Relaxed structures from a DFT study of the midpoint of the slip by 1/2[1-11] on (110) in a random bcc W0.5Ta0.5 alloy

They can include metastable forms and reference structures, such as a clean host or a free molecule. Learned potentials proposed many of the starting structures, and made any amorphous part.

The alloy (36 Ta and 36 W atoms), relaxed in r2SCAN with the slip held at 50% of its length:
72
Lattice="7.4556 -5.2719 0 1.8639 10.5438 0 -1.3979 0 13.887" pbc="T T T"
Ta 7.004 -3.971 1.245
W 6.984 3.948 1.249
Ta 6.021 6.544 1.25
Ta 3.219 -1.362 1.281
Ta 6.099 -1.318 1.263
Ta 2.38 1.332 1.268
W 5.136 1.34 1.297
Ta 7.923 1.343 1.282
W 1.459 3.969 1.299
W 4.197 3.966 1.288
W 3.252 6.571 1.305
W 2.284 9.184 1.31
W 5.091 -2.616 3.59
Ta 1.422 -0.036 3.578
W 4.198 -0.031 3.578
Ta 6.937 0.018 3.597
Ta 0.451 2.635 3.594
Ta 3.314 2.607 3.564
W 6.089 2.662 3.552
Ta 2.333 5.283 3.579
W 5.128 5.277 3.581
Ta 7.89 5.29 3.564
W 1.399 7.929 3.601
W 4.204 7.884 3.573
W 3.263 -1.329 5.844
Ta 5.138 1.312 5.83
W 1.376 3.963 5.843
W 6.067 6.613 5.82
W 2.326 9.232 5.841
W 6.95 -3.966 5.867
W 6.061 -1.335 5.864
Ta 2.307 1.336 5.881
Ta 7.947 1.313 5.878
Ta 4.163 3.969 5.857
Ta 6.979 3.965 5.872
Ta 3.303 6.645 5.861
Ta 5.093 -2.66 8.112
Ta 1.376 -0.027 8.121
W 6.963 0.009 8.129
Ta 0.476 2.653 8.143
Ta 2.307 5.277 8.145
Ta 5.158 5.295 8.147
W 7.94 5.28 8.139
W 1.395 7.943 8.126
Ta 4.195 0.01 8.158
W 6.052 2.612 8.156
W 3.294 2.651 8.162
W 4.181 7.919 8.151
W 3.253 -1.349 10.4
Ta 6.045 -1.306 10.414
W -0.5 1.306 10.395
Ta 2.351 1.304 10.426
W 5.142 1.357 10.433
W 4.183 3.953 10.42
Ta 6.945 3.97 10.394
Ta 0.482 6.597 10.394
W 3.294 6.575 10.424
W 6.046 6.609 10.43
Ta 2.336 9.206 10.415
Ta 1.434 3.962 10.467
W 5.064 -2.646 12.698
Ta 1.395 -0.036 12.732
Ta 4.206 0.021 12.699
Ta 0.433 2.63 12.732
W 3.291 2.657 12.748
W 6.004 2.653 12.706
W 5.1 5.25 12.663
W 2.408 5.263 12.739
Ta 7.869 5.261 12.715
W 4.24 7.879 12.673
Ta 7.06 0.029 12.758
Ta 1.418 7.879 12.774

The alloy (36 Ta and 36 W atoms), relaxed in r2SCAN with the slip held at 50% of its length:
72
Lattice="7.4556 -5.2719 0 1.8639 10.5438 0 0.466 -1.318 13.8894" pbc="T T T"
Ta 5.578 -4.015 1.138
Ta 4.641 -1.331 1.139
Ta 7.436 -1.283 1.121
Ta 3.758 1.38 1.106
W 6.551 1.396 1.086
W 8.366 3.928 1.09
W 2.82 3.96 1.101
W 5.616 3.962 1.075
W 4.666 6.565 1.126
W 3.709 9.15 1.121
Ta 0.932 1.253 1.19
Ta 1.884 6.578 1.166
Ta 5.19 1.232 3.519
Ta 4.201 3.971 3.525
W 6.987 3.976 3.536
Ta 2.299 9.269 3.533
W 6.958 -3.919 3.628
Ta 3.262 -1.382 3.573
W 6.046 -1.405 3.6
Ta 2.327 1.323 3.614
W 7.943 1.379 3.567
Ta 1.37 4.004 3.55
W 3.278 6.626 3.6
W 6.049 6.554 3.576
Ta 7.001 -0.004 5.842
W 3.238 2.651 5.845
W 7.928 5.29 5.842
W 5.132 -2.656 5.876
W 7.931 -2.644 5.888
W 1.365 -0.016 5.885
Ta 4.176 0.017 5.883
Ta 6.019 2.645 5.858
Ta 8.839 2.662 5.887
Ta 2.352 5.269 5.881
Ta 5.159 5.319 5.865
W 4.194 7.914 5.86
Ta 6.96 -3.983 8.126
Ta 3.244 -1.348 8.125
Ta 2.345 1.336 8.136
W 1.368 3.965 8.125
Ta 4.172 3.956 8.131
W 3.26 6.627 8.123
W 2.347 9.234 8.142
Ta 6.057 -1.308 8.166
W 5.158 1.334 8.161
W 7.913 1.299 8.151
Ta 7.019 3.979 8.157
W 6.045 6.598 8.164
W 5.12 -2.677 10.424
Ta 7.901 -2.636 10.429
W 1.373 -0.014 10.413
Ta 4.208 -0.007 10.438
W 7.001 0.042 10.441
W 6.052 2.639 10.444
Ta 8.809 2.649 10.408
Ta 2.341 5.277 10.384
W 5.159 5.258 10.445
Ta 4.203 7.894 10.423
Ta 3.293 2.655 10.459
W 7.915 5.288 10.461
W 6.959 -3.966 12.717
Ta 3.265 -1.376 12.748
Ta 6.069 -1.312 12.695
Ta 2.321 1.299 12.711
W 7.899 1.329 12.709
W 5.144 1.36 12.695
W 4.231 3.948 12.721
W 6.97 3.945 12.691
Ta 1.431 3.989 12.711
W 6.084 6.543 12.701
Ta 3.272 6.562 12.711
Ta 2.299 9.245 12.712

The alloy (36 Ta and 36 W atoms), relaxed in r2SCAN with the slip held at 50% of its length:
72
Lattice="7.4556 -5.2719 0 1.8639 10.5438 0 -0.466 1.318 13.8912" pbc="T T T"
Ta 4.639 -1.34 1.131
Ta 7.46 -1.321 1.119
Ta 0.957 1.272 1.131
Ta 3.762 1.349 1.102
W 6.518 1.345 1.116
W 8.372 3.944 1.089
W 2.82 3.964 1.107
W 5.592 3.971 1.081
Ta 7.449 6.549 1.1
Ta 1.864 6.588 1.127
W 4.673 6.583 1.07
W 3.714 9.184 1.129
W 7.477 2.72 3.333
W 6.493 -2.613 3.433
W 5.604 -0.024 3.444
Ta 4.683 2.617 3.412
Ta 1.823 2.654 3.43
W 6.504 5.245 3.378
Ta 3.7 5.301 3.381
W 5.623 7.805 3.382
W 2.821 7.917 3.355
Ta 1.873 10.531 3.438
Ta 2.858 -0.078 3.454
Ta 0.86 5.369 3.48
W 5.106 -2.577 5.839
Ta 6.116 2.585 5.818
Ta 5.092 5.259 5.835
Ta 1.433 7.884 5.816
Ta 4.216 7.992 5.813
W 6.991 -0.061 5.921
W 4.222 -0.011 5.901
W 1.396 0.07 5.872
W 0.411 2.623 5.885
Ta 3.253 2.644 5.874
W 2.304 5.254 5.86
Ta 7.886 5.329 5.856
Ta 2.315 1.294 8.143
W 7.91 1.326 8.138
W 6.986 3.929 8.15
Ta 3.246 6.604 8.138
W 2.318 9.263 8.128
W 6.993 -3.949 8.165
Ta 6.027 -1.352 8.152
W 3.233 -1.308 8.184
Ta 5.136 1.334 8.183
Ta 1.419 3.963 8.173
W 4.229 3.971 8.174
Ta 6.076 6.616 8.156
Ta 1.402 -0.017 10.422
W 4.185 -0.039 10.431
Ta 6.976 0.003 10.438
W 0.441 2.618 10.413
Ta 3.287 2.628 10.444
W 6.073 2.679 10.443
W 5.12 5.275 10.445
Ta 7.872 5.285 10.409
Ta 1.408 7.916 10.385
W 4.223 7.896 10.442
W 5.111 -2.621 10.463
Ta 2.368 5.291 10.464
Ta 6.953 -3.935 12.722
W 3.284 -1.362 12.713
W 6.029 -1.328 12.719
Ta 5.144 1.319 12.711
Ta 7.954 1.355 12.722
Ta 1.4 3.944 12.728
W 4.225 3.988 12.721
W 6.96 3.964 12.729
W 3.296 6.58 12.735
W 6.031 6.575 12.7
Ta 2.337 9.213 12.726
Ta 2.333 1.255 12.762

The alloy (36 Ta and 36 W atoms), relaxed in r2SCAN with the slip held at 50% of its length:
72
Lattice="7.4556 -5.2719 0 1.8639 10.5438 0 1.3979 0 13.892" pbc="T T T"
Ta 4.629 -1.333 1.141
Ta 7.459 -1.328 1.111
Ta 0.948 1.275 1.119
W 6.528 1.34 1.132
Ta 3.761 1.355 1.093
W 8.369 3.929 1.123
W 2.832 3.966 1.115
W 5.603 3.969 1.112
W 4.675 6.592 1.104
Ta 7.44 6.553 1.12
W 3.7 9.18 1.147
Ta 1.878 6.59 1.152
W 6.491 -2.622 3.409
Ta 2.819 -0.037 3.385
W 5.593 -0.014 3.389
Ta 8.334 0.028 3.428
Ta 4.7 2.622 3.39
Ta 1.846 2.65 3.396
W 7.475 2.666 3.379
Ta 3.739 5.287 3.392
W 6.521 5.265 3.403
Ta 9.285 5.27 3.401
W 2.815 7.917 3.414
W 5.612 7.868 3.395
W 4.684 -1.326 5.658
W 7.438 -1.341 5.665
W 0.877 1.281 5.68
Ta 3.648 1.328 5.696
Ta 6.499 1.318 5.689
Ta 8.421 3.947 5.736
W 2.719 3.97 5.717
Ta 5.547 3.967 5.725
Ta 1.9 6.585 5.733
W 7.495 6.616 5.686
Ta 4.731 6.667 5.719
W 3.786 9.25 5.691
Ta 7.87 -2.687 8.096
W 5.057 -2.643 8.132
W 1.391 -0.002 8.139
Ta 4.181 -0.026 8.089
Ta 7.036 -0.003 8.149
W 4.145 7.961 8.142
W 8.849 2.618 8.183
Ta 3.309 2.669 8.158
W 6.126 2.657 8.158
W 2.341 5.27 8.158
Ta 5.101 5.304 8.178
Ta 7.935 5.3 8.168
W 6.04 -1.352 10.423
Ta 3.269 -1.324 10.43
Ta 8.828 -1.324 10.44
W 2.305 1.305 10.414
Ta 5.157 1.299 10.446
Ta 9.735 3.974 10.441
Ta 3.27 6.599 10.421
W 6.97 -3.933 10.465
W 7.936 1.349 10.461
Ta 4.244 3.964 10.475
W 6.99 3.957 10.477
W 6.089 6.582 10.469
W 5.145 -2.677 12.717
W 7.882 -2.645 12.713
Ta 4.195 -0.061 12.749
Ta 1.357 0.021 12.72
Ta 7.008 -0.003 12.702
Ta 3.261 2.623 12.712
W 8.827 2.647 12.749
W 6.097 2.667 12.726
Ta 2.366 5.305 12.728
W 7.895 5.26 12.717
Ta 4.201 7.896 12.739
W 5.165 5.262 12.751

The alloy (36 Ta and 36 W atoms), relaxed in r2SCAN with the slip held at 50% of its length:
72
Lattice="7.4556 -5.2719 0 1.8639 10.5438 0 -1.3979 0 13.891" pbc="T T T"
Ta 5.577 -3.987 1.129
W 1.834 -1.361 1.144
Ta 7.461 -1.329 1.115
Ta 0.951 1.277 1.122
W 6.53 1.336 1.135
Ta 3.759 1.354 1.095
W 8.373 3.93 1.12
W 2.831 3.966 1.113
W 5.602 3.968 1.116
Ta 1.878 6.585 1.147
W 4.672 6.595 1.107
Ta 4.625 -1.334 1.153
W 3.737 -2.666 3.41
W 6.489 -2.614 3.438
Ta -0.028 0.013 3.409
Ta 2.819 -0.039 3.41
W 5.592 -0.026 3.415
Ta 1.853 2.642 3.428
Ta 4.705 2.614 3.395
W 7.478 2.665 3.381
Ta 0.882 5.288 3.434
Ta 3.737 5.279 3.404
W 6.519 5.276 3.414
W 2.808 7.927 3.422
Ta 6.531 1.31 5.65
W 5.597 -3.929 5.657
W 1.862 -1.31 5.67
W 4.648 -1.324 5.684
W 7.455 -1.338 5.691
W 0.9 1.304 5.7
Ta 3.706 1.334 5.719
W 2.785 3.965 5.684
Ta 5.562 3.97 5.696
Ta 8.382 3.965 5.7
Ta 1.895 6.583 5.701
Ta 4.693 6.643 5.707
W 0.897 5.273 7.939
Ta 6.491 -2.653 7.973
W 3.681 -2.628 8.012
Ta 2.758 -0.052 8.007
W 0.009 0.005 7.962
Ta 5.593 0.026 7.996
W 7.478 2.647 7.967
Ta 1.902 2.653 7.961
W 4.725 2.654 8.042
Ta 3.68 5.257 8.032
Ta 6.572 5.324 7.988
W 2.781 7.911 7.977
W -0.507 1.29 10.4
Ta 1.438 3.99 10.399
Ta 6.928 3.953 10.423
Ta 0.481 6.608 10.368
Ta 2.367 9.213 10.391
W 3.275 -1.356 10.45
Ta 6.014 -1.327 10.453
Ta 2.344 1.301 10.451
W 5.111 1.357 10.459
W 4.191 3.957 10.498
W 3.324 6.591 10.472
W 6.043 6.606 10.463
W 5.091 -2.642 12.739
Ta 4.212 0.001 12.732
Ta 7.034 0.039 12.723
Ta 0.468 2.633 12.721
W 3.289 2.666 12.738
W 5.102 5.252 12.743
Ta 7.877 5.286 12.727
Ta 1.408 7.893 12.733
W 4.215 7.862 12.737
Ta 1.39 -0.062 12.762
W 6.035 2.649 12.767
W 2.368 5.26 12.762

The alloy (36 Ta and 36 W atoms), relaxed in r2SCAN with the slip held at 50% of its length:
72
Lattice="7.4556 -5.2719 0 1.8639 10.5438 0 0.466 -1.318 13.89" pbc="T T T"
W 1.845 -1.365 1.149
Ta 4.634 -1.335 1.149
Ta 7.46 -1.323 1.121
Ta 0.951 1.273 1.127
Ta 3.75 1.349 1.098
W 8.381 3.931 1.143
W 2.812 3.968 1.136
W 5.6 3.968 1.145
W 4.675 6.595 1.132
Ta 5.591 -3.995 1.152
W 6.523 1.339 1.15
Ta 1.873 6.595 1.16
Ta 7.436 -5.267 3.413
W 3.74 -2.666 3.409
W 6.495 -2.617 3.439
Ta 2.823 -0.042 3.404
W 5.593 -0.023 3.411
Ta 8.332 0.02 3.439
Ta 1.846 2.643 3.424
Ta 4.698 2.615 3.397
W 7.477 2.664 3.391
Ta 3.73 5.284 3.406
W 6.522 5.275 3.421
W 2.808 7.928 3.427
W 5.602 -3.934 5.667
W 1.866 -1.316 5.688
W 4.662 -1.331 5.686
W 7.461 -1.33 5.708
W 0.898 1.298 5.716
Ta 3.706 1.34 5.722
Ta 6.533 1.319 5.677
W 2.772 3.964 5.693
Ta 5.555 3.969 5.703
Ta 8.378 3.964 5.73
Ta 1.887 6.586 5.728
Ta 4.696 6.644 5.71
Ta 6.5 -2.662 7.946
W 7.473 -5.268 7.979
W 3.71 -2.624 7.975
Ta 2.783 -0.038 7.959
Ta 5.594 0.017 7.989
W 8.362 0.017 7.971
Ta 1.881 2.649 7.966
W 4.691 2.648 8.002
W 7.452 2.62 7.998
Ta 3.701 5.273 7.983
Ta 6.548 5.298 7.992
W 2.783 7.944 7.963
W 4.669 -1.365 10.23
Ta 7.466 -1.295 10.245
W 5.581 -3.891 10.284
Ta 1.853 -1.35 10.278
Ta 3.75 1.247 10.282
W 0.898 1.301 10.257
W 6.533 1.365 10.328
Ta 2.852 3.931 10.325
W 5.578 3.963 10.302
Ta 8.314 4.016 10.276
Ta 1.859 6.608 10.273
W 4.704 6.567 10.274
W 6.967 -3.948 12.7
Ta 3.284 -1.418 12.699
Ta 6.056 -1.288 12.695
Ta 2.313 1.33 12.717
W 5.145 1.363 12.743
Ta 1.414 4.046 12.713
Ta 3.303 6.55 12.712
W 6.101 6.488 12.724
Ta 2.283 9.241 12.722
W 7.902 1.375 12.766
W 4.233 3.909 12.785
W 6.945 3.92 12.76

The alloy (36 Ta and 36 W atoms), relaxed in r2SCAN with the slip held at 50% of its length:
72
Lattice="7.4557 -5.272 0 1.8639 10.544 0 -1.3979 0 13.8919" pbc="T T T"
Ta 1.332 3.959 1.245
W 6.989 3.964 1.247
W 3.324 6.58 1.235
W 6.926 -3.924 1.297
W 3.312 -1.358 1.291
W 6.01 -1.333 1.327
Ta 2.275 1.283 1.256
Ta 5.118 1.304 1.317
Ta 7.959 1.353 1.256
Ta 4.223 3.991 1.274
W 6.065 6.578 1.279
Ta 2.332 9.224 1.274
Ta 7.908 5.248 3.539
Ta 5.142 -2.62 3.593
Ta 1.409 0.043 3.585
W 4.201 -0.005 3.616
W 6.948 -0.014 3.572
Ta 3.279 2.622 3.585
W 6.083 2.629 3.579
W 0.464 2.67 3.593
W 5.155 5.25 3.593
Ta 2.33 5.292 3.555
W 1.377 7.908 3.574
Ta 4.188 7.895 3.552
Ta 6.955 -3.939 5.847
W 3.303 -1.327 5.832
W 5.15 1.33 5.844
Ta 7.931 1.303 5.834
W 1.396 3.948 5.834
Ta 3.31 6.557 5.849
Ta 2.342 9.194 5.849
W 6.055 -1.289 5.874
Ta 2.364 1.33 5.897
W 4.192 3.94 5.865
Ta 6.961 3.962 5.872
W 6.046 6.598 5.865
W 5.136 -2.651 8.105
Ta 4.182 -0.016 8.145
W 3.299 2.641 8.14
W 6.058 2.653 8.135
Ta 2.364 5.278 8.136
W 5.165 5.258 8.112
Ta 1.352 -0.017 8.156
Ta 6.99 0.029 8.151
Ta 0.468 2.647 8.156
W 7.897 5.278 8.172
W 1.374 7.926 8.164
Ta 4.212 7.894 8.164
Ta 6.021 -1.361 10.431
W 3.231 -1.329 10.441
W -0.482 1.284 10.409
Ta 2.331 1.311 10.411
Ta 5.176 1.337 10.43
W 7 3.938 10.403
Ta 1.399 3.991 10.443
Ta 4.225 3.993 10.395
W 0.486 6.616 10.404
W 3.237 6.612 10.443
Ta 6.047 6.592 10.414
W 2.316 9.219 10.407
Ta 1.401 -0.07 12.739
Ta 4.275 -0.042 12.75
W 7.048 0.055 12.689
Ta 0.399 2.621 12.703
Ta 3.298 2.645 12.731
W 6.073 2.68 12.699
W 2.319 5.288 12.698
W 5.057 5.278 12.739
Ta 7.84 5.3 12.714
Ta 1.402 7.907 12.701
W 4.211 7.869 12.699
W 5.068 -2.65 12.767

The alloy (36 Ta and 36 W atoms), relaxed in r2SCAN with the slip held at 50% of its length:
72
Lattice="7.4557 -5.272 0 1.8639 10.544 0 0.466 -1.318 13.8909" pbc="T T T"
W 5.583 -3.949 1.035
W 4.706 -1.394 1.124
W 7.448 -1.377 1.113
Ta 1.853 -1.316 1.097
W 0.91 1.345 1.117
Ta 2.76 3.963 1.14
Ta 5.611 4.008 1.148
W 8.353 4.012 1.105
W 4.646 6.601 1.072
Ta 3.715 1.248 1.153
Ta 6.554 1.285 1.17
Ta 1.862 6.652 1.157
Ta 7.002 -3.919 3.535
Ta 3.291 -1.251 3.53
Ta 6.071 6.54 3.498
Ta 2.315 9.181 3.527
W 6.069 -1.295 3.592
Ta 5.135 1.304 3.606
W 7.938 1.295 3.631
W 2.307 1.401 3.579
W 7.021 3.867 3.586
W 1.337 3.971 3.572
Ta 4.18 3.975 3.589
W 3.272 6.577 3.561
W 5.164 -2.652 5.829
Ta 1.362 0.013 5.849
W 7.906 -2.605 5.88
Ta 4.216 0.011 5.9
W 7.006 0.009 5.871
W 3.251 2.637 5.865
W 6.054 2.625 5.897
Ta 8.84 2.645 5.894
Ta 5.179 5.239 5.857
Ta 2.343 5.255 5.869
W 7.919 5.282 5.867
Ta 4.22 7.876 5.851
W 7.001 -3.971 8.104
Ta 3.218 -1.338 8.142
Ta 6.044 -1.332 8.141
W 5.159 1.328 8.146
W 7.92 1.336 8.146
W 7.032 3.941 8.117
Ta 4.224 3.96 8.145
Ta 2.33 1.332 8.156
Ta 1.392 3.984 8.168
W 3.243 6.603 8.169
Ta 6.08 6.574 8.156
W 2.309 9.231 8.166
Ta 7.888 -2.675 10.449
W 5.099 -2.65 10.437
W 1.391 -0.035 10.414
Ta 4.195 -0.003 10.416
Ta 7.031 0.029 10.45
W 8.866 2.609 10.417
Ta 6.085 2.684 10.416
W 2.34 5.291 10.432
Ta 7.918 5.273 10.42
W 4.183 7.895 10.411
Ta 3.261 2.682 10.471
W 5.1 5.287 10.457
W 6.96 -3.964 12.724
Ta 3.26 -1.369 12.694
Ta 6.083 -1.367 12.72
Ta 2.285 1.305 12.714
Ta 5.136 1.336 12.726
W 7.927 1.345 12.723
W 1.407 3.984 12.73
W 4.196 3.978 12.718
W 6.968 3.967 12.705
Ta 3.261 6.58 12.666
W 6.076 6.567 12.682
Ta 2.288 9.248 12.68

The alloy (36 Ta and 36 W atoms), relaxed in r2SCAN with the slip held at 50% of its length:
72
Lattice="7.4557 -5.272 0 1.8639 10.544 0 -0.466 1.318 13.8863" pbc="T T T"
W 4.684 -1.345 1.125
W 7.444 -1.326 1.084
W 0.897 1.348 1.13
Ta 3.704 1.287 1.107
Ta 6.529 1.307 1.131
W 8.373 3.947 1.088
Ta 2.775 3.962 1.116
Ta 5.615 4 1.127
Ta 1.873 6.598 1.13
W 4.671 6.59 1.072
W 7.451 6.578 1.093
Ta 3.714 9.218 1.124
Ta 6.515 -2.622 3.404
W 5.621 -0.025 3.412
Ta 2.836 0.052 3.447
Ta 4.69 2.599 3.432
W 7.471 2.642 3.396
W 1.85 2.694 3.398
W 6.521 5.218 3.409
W 0.899 5.269 3.424
Ta 3.709 5.327 3.437
W 2.781 7.931 3.4
Ta 5.596 7.862 3.383
Ta 1.857 10.516 3.388
W 4.254 -0.034 5.849
Ta 0.454 2.661 5.845
Ta 7.88 5.331 5.849
Ta 4.226 7.839 5.823
Ta 1.409 7.901 5.835
W 5.121 -2.593 5.892
Ta 1.41 -0.031 5.871
W 6.988 0.045 5.87
Ta 3.286 2.634 5.854
W 6.099 2.645 5.865
W 5.115 5.217 5.883
W 2.307 5.264 5.86
W 6.066 -1.333 8.126
W 6.096 6.576 8.133
W 6.963 -3.946 8.185
Ta 3.277 -1.342 8.183
Ta 2.286 1.298 8.157
Ta 5.118 1.305 8.154
Ta 7.926 1.357 8.173
Ta 1.398 3.963 8.167
W 4.223 3.954 8.155
W 6.991 3.979 8.154
Ta 3.298 6.596 8.156
W 2.311 9.241 8.173
Ta 5.12 -2.636 10.439
W 1.385 -0.013 10.417
W 4.164 -0.013 10.444
W 0.454 2.6 10.417
Ta 3.258 2.632 10.408
Ta 6.103 2.665 10.436
W 7.937 5.249 10.42
Ta 5.157 5.32 10.412
W 1.413 7.93 10.428
Ta 6.955 -0.04 10.454
Ta 2.326 5.315 10.458
W 4.172 7.923 10.463
Ta 6.953 -3.932 12.715
W 3.284 -1.341 12.719
W 6.022 -1.327 12.749
Ta 2.316 1.266 12.707
Ta 5.137 1.271 12.713
W 7.926 1.343 12.734
Ta 1.34 3.94 12.716
Ta 4.207 3.978 12.719
W 7.006 3.979 12.728
W 3.274 6.613 12.725
W 6.047 6.606 12.728
Ta 2.335 9.213 12.676

The alloy (36 Ta and 36 W atoms), relaxed in r2SCAN with the slip held at 50% of its length:
72
Lattice="7.4557 -5.272 0 1.8639 10.544 0 1.3979 0 13.8875" pbc="T T T"
W 4.688 -1.339 1.131
W 7.447 -1.325 1.101
W 0.901 1.344 1.145
Ta 3.703 1.278 1.109
Ta 6.533 1.309 1.131
Ta 2.775 3.949 1.119
Ta 5.621 4.003 1.133
W 8.361 3.953 1.116
W 4.672 6.594 1.088
W 7.448 6.585 1.108
Ta 3.706 9.21 1.146
Ta 1.875 6.604 1.151
Ta 6.549 -2.625 3.396
Ta 2.816 0.021 3.425
W 5.615 -0.018 3.397
W 8.353 -0.019 3.386
Ta 4.666 2.622 3.399
W 7.479 2.641 3.395
W 1.857 2.653 3.396
Ta 3.723 5.31 3.396
W 6.538 5.274 3.414
Ta 9.303 5.252 3.383
W 2.774 7.915 3.432
Ta 5.584 7.891 3.377
W 6.529 1.323 5.64
W 4.764 -1.339 5.671
W 7.481 -1.287 5.686
Ta 0.907 1.333 5.728
Ta 3.788 1.308 5.709
W 5.53 3.916 5.674
W 2.793 3.955 5.677
Ta 8.307 3.967 5.744
Ta 1.833 6.593 5.695
W 7.453 6.585 5.681
Ta 4.701 6.573 5.758
Ta 3.784 9.224 5.765
Ta 5.114 -2.667 8.148
W 7.915 -2.623 8.127
Ta 4.106 -0.057 8.116
Ta 6.964 -0.003 8.119
W 6.12 2.624 8.088
Ta 3.246 2.65 8.13
Ta 2.367 5.304 8.148
W 1.344 0.015 8.211
W 8.872 2.671 8.18
Ta 5.227 5.26 8.15
W 7.995 5.297 8.161
W 4.139 7.906 8.204
W 3.246 -1.329 10.439
W 6.016 -1.326 10.442
W 2.322 1.293 10.437
Ta 5.12 1.312 10.401
Ta 7.964 1.337 10.44
Ta 7.026 3.996 10.431
Ta 6.982 -3.947 10.462
Ta 8.82 -1.351 10.455
W 9.798 3.933 10.461
Ta 4.203 3.99 10.456
W 3.28 6.599 10.452
W 6.034 6.608 10.484
W 5.146 -2.657 12.728
Ta 1.36 0.026 12.728
Ta 4.181 -0.049 12.7
Ta 6.998 -0.047 12.707
Ta 3.206 2.625 12.708
Ta 6.071 2.653 12.711
W 8.871 2.655 12.735
W 2.338 5.295 12.73
W 5.139 5.292 12.73
W 7.91 5.288 12.735
Ta 4.196 7.896 12.686
W 7.887 -2.64 12.753

The alloy (36 Ta and 36 W atoms), relaxed in r2SCAN with the slip held at 50% of its length:
72
Lattice="7.4557 -5.272 0 1.8639 10.544 0 -1.3979 0 13.8931" pbc="T T T"
W 5.583 -3.957 1.109
Ta 1.843 -1.331 1.136
W 4.688 -1.338 1.136
W 7.445 -1.321 1.11
W 0.896 1.349 1.141
Ta 3.705 1.284 1.108
Ta 6.533 1.31 1.14
W 8.361 3.949 1.11
Ta 2.777 3.951 1.121
Ta 5.623 3.996 1.133
Ta 1.873 6.597 1.148
W 4.674 6.588 1.085
Ta 3.721 -2.645 3.387
Ta 6.541 -2.618 3.414
Ta -0.018 -0.02 3.371
Ta 2.812 0.041 3.428
W 5.609 -0.014 3.428
Ta 4.679 2.619 3.423
W 7.475 2.631 3.412
W 1.86 2.664 3.417
W 0.895 5.247 3.402
Ta 3.73 5.296 3.409
W 6.546 5.266 3.422
W 2.77 7.907 3.426
W 5.581 -3.942 5.686
Ta 1.871 -1.343 5.694
W 4.703 -1.338 5.67
W 7.459 -1.289 5.695
Ta 0.899 1.338 5.682
Ta 3.764 1.318 5.729
W 6.549 1.324 5.665
W 2.799 3.949 5.674
W 5.589 3.943 5.694
Ta 8.347 3.969 5.707
Ta 1.869 6.576 5.677
Ta 4.71 6.558 5.702
Ta 3.752 -2.65 8.012
W 6.555 -2.667 7.96
W -0.054 -0.003 8
Ta 2.751 -0.027 8.027
Ta 5.59 -0.025 7.953
W 7.432 2.641 7.982
Ta 1.897 2.669 7.992
W 4.719 2.654 7.977
W 6.569 5.243 7.976
Ta 0.917 5.315 7.998
Ta 3.763 5.301 8.001
W 2.74 7.926 8.025
W 3.204 -1.35 10.449
Ta 5.999 -1.364 10.436
W -0.482 1.293 10.409
Ta 2.294 1.315 10.438
Ta 5.172 1.341 10.411
W 7.049 3.932 10.422
Ta 4.256 3.994 10.424
W 0.507 6.628 10.449
W 2.331 9.236 10.435
Ta 1.396 4.004 10.453
W 3.217 6.622 10.467
Ta 6.045 6.553 10.457
Ta 1.385 -0.041 12.722
Ta 4.207 -0.039 12.727
W 6.993 0.022 12.746
Ta 0.398 2.633 12.722
W 6.084 2.648 12.747
Ta 3.28 2.657 12.728
W 5.117 5.283 12.746
Ta 7.882 5.294 12.74
Ta 1.405 7.892 12.705
W 5.082 -2.64 12.764
W 2.346 5.287 12.751
W 4.213 7.886 12.753

The alloy (36 Ta and 36 W atoms), relaxed in r2SCAN with the slip held at 50% of its length:
72
Lattice="7.4557 -5.272 0 1.8639 10.544 0 0.466 -1.318 13.8924" pbc="T T T"
W 5.595 -3.968 1.129
Ta 1.854 -1.331 1.126
W 4.69 -1.34 1.145
W 7.436 -1.321 1.135
W 0.892 1.348 1.137
Ta 3.704 1.277 1.104
W 8.364 3.955 1.114
W 4.685 6.587 1.104
Ta 6.526 1.316 1.166
Ta 2.771 3.946 1.152
Ta 5.609 3.997 1.152
Ta 1.875 6.611 1.172
Ta 7.446 -5.295 3.363
Ta 3.724 -2.647 3.382
Ta 6.542 -2.621 3.423
Ta 2.816 0.042 3.415
W 5.606 -0.014 3.438
W 8.347 -0.026 3.416
Ta 4.672 2.62 3.428
W 7.473 2.637 3.42
W 1.858 2.66 3.419
Ta 3.728 5.3 3.417
W 6.547 5.263 3.427
W 2.772 7.911 3.418
W 5.585 -3.945 5.705
Ta 1.881 -1.351 5.689
W 4.709 -1.33 5.678
W 7.457 -1.296 5.715
Ta 0.903 1.33 5.69
Ta 3.765 1.334 5.743
W 6.546 1.329 5.691
W 2.791 3.948 5.694
W 5.583 3.946 5.719
Ta 8.353 3.967 5.719
Ta 1.864 6.576 5.686
Ta 4.706 6.557 5.707
W 7.432 -5.27 7.999
Ta 3.748 -2.653 7.985
W 6.549 -2.664 7.951
Ta 2.764 -0.011 7.976
Ta 5.589 -0.012 7.974
Ta 8.381 0.025 7.999
Ta 1.878 2.649 7.998
W 4.693 2.652 7.988
W 7.442 2.658 7.973
Ta 3.748 5.275 7.99
W 6.558 5.258 7.957
W 2.764 7.925 7.978
W 1.846 -1.332 10.224
W 4.658 -1.313 10.249
W 8.381 3.928 10.241
Ta 5.576 -3.96 10.286
Ta 7.458 -1.411 10.296
W 0.907 1.217 10.28
Ta 3.735 1.292 10.266
Ta 6.588 1.328 10.299
Ta 5.587 4.019 10.299
W 1.876 6.669 10.259
W 4.644 6.663 10.285
Ta 2.78 4.016 10.375
Ta 3.257 -1.38 12.648
W 6.956 -3.954 12.747
Ta 6.053 -1.364 12.721
Ta 2.258 1.365 12.709
Ta 5.132 1.36 12.719
W 6.999 3.954 12.715
Ta 3.281 6.546 12.679
Ta 2.302 9.267 12.695
W 7.954 1.337 12.752
W 1.381 4.005 12.801
W 4.196 3.957 12.784
W 6.079 6.516 12.756
